Relaxed structures: Immm CsS(011) on I41/amd YVO4(100)

3 cells of CsS(011) on 2 of YVO4(100), with [11-1] along [001]; the film is strained by +1.0% and −0.4% in the plane and +0.1% along its normal. The learned potential PET-MAD placed the film on the substrate, for up to three pairs of terminations. DFT then relaxed up to 6 Å on each side of the interface, with the rest of the substrate held and the rest of the film rigid, and the same atoms of each slab alone.

The interface (24 Cs, 96 O, 24 S, 24 V and 24 Y atoms), relaxed in r2SCAN+rVV10:
192
Lattice="6.2837 0 0 0 14.2078 0 0 0 56" pbc="T T F"
O 5.881 0.001 6.871
O 5.119 3.547 6.87
O 5.881 7.105 6.871
O 5.119 10.651 6.87
O 3.581 1.297 8.005
O 1.136 2.249 8.003
O 1.136 4.851 7.998
O 3.584 5.801 8.002
O 3.581 8.401 8.005
O 1.136 9.353 8.003
O 1.136 11.954 7.998
O 3.584 12.904 8.002
V 6.276 3.55 8.056
V 4.726 7.101 8.058
V 6.276 10.654 8.056
V 4.726 14.205 8.058
Y 3.182 3.549 8.195
Y 1.534 7.101 8.194
Y 3.182 10.652 8.195
Y 1.534 14.205 8.194
O 5.217 3.552 9.434
O 5.785 7.098 9.435
O 5.217 10.656 9.434
O 5.785 14.202 9.435
O 2.678 3.553 10.371
O 2.038 7.1 10.373
O 2.678 10.656 10.371
O 2.038 14.204 10.373
V 3.14 0 11.684
Y 6.272 -0.001 11.66
O 4.229 1.308 11.686
O 0.488 2.243 11.687
V 1.575 3.552 11.683
Y 4.727 3.552 11.658
O 0.484 4.859 11.688
O 4.228 5.795 11.691
V 3.14 7.104 11.684
Y 6.272 7.103 11.66
O 4.229 8.412 11.686
O 0.488 9.347 11.687
V 1.575 10.656 11.683
Y 4.727 10.656 11.658
O 0.484 11.963 11.688
O 4.228 12.899 11.691
O 2.048 0 12.988
O 2.665 3.552 12.988
O 2.048 7.104 12.988
O 2.665 10.656 12.988
O 5.807 0 13.913
O 5.189 3.552 13.913
O 5.807 7.104 13.913
O 5.189 10.656 13.913
Y 1.571 0 15.227
V 4.713 0 15.227
O 3.619 1.313 15.227
O 1.094 2.239 15.227
V 0 3.552 15.227
Y 3.142 3.552 15.227
O 1.094 4.865 15.227
O 3.619 5.79 15.227
Y 1.571 7.104 15.227
V 4.713 7.104 15.227
O 3.619 8.417 15.227
O 1.094 9.342 15.227
V 0 10.656 15.227
Y 3.142 10.656 15.227
O 1.094 11.969 15.227
O 3.619 12.894 15.227
O 5.807 0 16.54
O 5.189 3.552 16.54
O 5.807 7.104 16.54
O 5.189 10.656 16.54
O 2.048 0 17.465
O 2.665 3.552 17.465
O 2.048 7.104 17.465
O 2.665 10.656 17.465
Y 0 0 18.779
V 3.142 0 18.779
O 4.236 1.313 18.779
O 0.477 2.239 18.779
V 1.571 3.552 18.779
Y 4.713 3.552 18.779
O 0.477 4.865 18.779
O 4.236 5.79 18.779
Y 0 7.104 18.779
V 3.142 7.104 18.779
O 4.236 8.417 18.779
O 0.477 9.342 18.779
V 1.571 10.656 18.779
Y 4.713 10.656 18.779
O 0.477 11.969 18.779
O 4.236 12.894 18.779
O 2.048 0 20.092
O 2.665 3.552 20.092
O 2.048 7.104 20.092
O 2.665 10.656 20.092
O 5.807 0 21.017
O 5.189 3.552 21.017
O 5.807 7.104 21.017
O 5.189 10.656 21.017
V 4.72 0 22.328
O 3.632 1.313 22.325
O 1.088 2.243 22.322
V 0.001 3.555 22.319
Y 3.134 3.554 22.314
O 1.084 4.869 22.316
O 3.625 5.797 22.324
Y 1.582 7.111 22.326
V 4.713 7.108 22.321
O 3.624 8.417 22.322
O 1.08 9.346 22.338
Y 3.124 10.658 22.343
V 6.268 10.655 22.341
O 1.08 11.965 22.343
O 3.631 12.895 22.327
Y 1.581 14.204 22.319
O 5.821 0.005 23.646
O 5.176 3.563 23.633
O 5.817 7.11 23.641
O 5.178 10.645 23.668
O 2.632 3.59 24.547
O 2.093 14.203 24.548
O 2.07 7.115 24.582
O 2.651 10.64 24.599
Y 0.07 0.012 25.82
Y 4.667 3.552 25.782
Y -0.001 7.115 25.802
V 3.165 0.004 25.898
O 0.453 2.254 25.94
V 1.575 3.562 25.909
Y 4.698 10.658 25.897
O 4.295 1.314 25.981
O 4.244 5.796 25.98
V 3.099 7.089 25.962
O 0.45 9.354 26.047
V 1.586 10.668 25.951
O 0.461 11.972 25.962
O 4.312 12.916 26.031
O 0.412 4.855 26.051
O 4.227 8.402 26.067
O 2.048 0.002 27.122
O 2.709 3.523 27.123
O 1.921 7.051 27.154
O 2.718 10.725 27.177
Cs 0.699 4.363 29.428
Cs 4.129 13.629 29.419
Cs 2.508 8.843 29.478
S 5.578 10.449 29.7
S 0.938 0.939 29.771
S 3.823 5.607 30.123
S 4.416 10.91 31.415
S 6.241 1.439 31.559
S 2.531 6.187 31.669
Cs 1.148 12.409 31.925
Cs 3.154 2.806 32.024
Cs 5.612 7.733 32.057
Cs 0.305 1.399 34.999
Cs 2.4 6.135 34.999
Cs 4.494 10.871 34.999
S 3.449 2.804 35.568
S 5.543 7.54 35.568
S 1.354 12.276 35.568
S 2.162 3.441 37.117
S 4.256 8.177 37.117
S 0.067 12.913 37.117
Cs 3.207 0.107 37.683
Cs 5.302 4.843 37.683
Cs 1.113 9.579 37.683
Cs 2.347 3.317 40.657
Cs 4.442 8.053 40.657
Cs 0.253 12.789 40.657
S 5.491 4.722 41.226
S 1.302 9.458 41.226
S 3.396 14.194 41.226
S 2.109 0.623 42.775
S 4.204 5.359 42.775
S 0.015 10.095 42.775
Cs 5.249 2.025 43.341
Cs 1.06 6.761 43.341
Cs 3.155 11.497 43.341
Cs 2.285 0.493 46.32
Cs 4.38 5.229 46.32
Cs 0.191 9.965 46.32
S 5.413 1.936 46.837
S 1.224 6.672 46.837
S 3.319 11.408 46.837
S 4.171 2.479 48.467
S 6.266 7.215 48.467
S 2.077 11.951 48.467
Cs 0.98 3.944 48.981
Cs 3.075 8.68 48.981
Cs 5.169 13.415 48.981

The strained slab of Immm CsS(011) alone (24 Cs and 24 S atoms), relaxed in r2SCAN+rVV10:
48
Lattice="6.2837 0 0 0 14.2078 0 0 0 33.6" pbc="T T F"
Cs 0.451 4.207 7.013
Cs 2.55 8.946 7.011
Cs 4.642 13.678 7.013
S 1.449 0.933 7.491
S 3.542 5.668 7.49
S 5.642 10.403 7.49
S 0.213 1.479 9.119
S 2.305 6.217 9.117
S 4.405 10.951 9.118
Cs 3.338 2.929 9.65
Cs 5.433 7.659 9.651
Cs 1.248 12.397 9.651
Cs 0.399 1.385 12.619
Cs 2.494 6.121 12.619
Cs 4.588 10.857 12.619
S 3.543 2.79 13.188
S 5.638 7.526 13.188
S 1.448 12.262 13.188
S 2.256 3.427 14.737
S 4.35 8.163 14.737
S 0.161 12.899 14.737
Cs 3.301 0.093 15.303
Cs 5.396 4.829 15.303
Cs 1.207 9.565 15.303
Cs 2.441 3.303 18.277
Cs 4.536 8.039 18.277
Cs 0.347 12.775 18.277
S 5.585 4.708 18.846
S 1.396 9.444 18.846
S 3.49 14.18 18.846
S 2.203 0.609 20.395
S 4.298 5.345 20.395
S 0.109 10.081 20.395
Cs 5.343 2.011 20.961
Cs 1.154 6.747 20.961
Cs 3.249 11.483 20.961
Cs 2.38 0.479 23.94
Cs 4.474 5.215 23.94
Cs 0.285 9.95 23.94
S 5.507 1.922 24.457
S 1.318 6.657 24.457
S 3.413 11.393 24.457
S 4.265 2.465 26.087
S 0.076 7.201 26.087
S 2.171 11.937 26.087
Cs 1.074 3.929 26.601
Cs 3.169 8.665 26.601
Cs 5.263 13.401 26.601
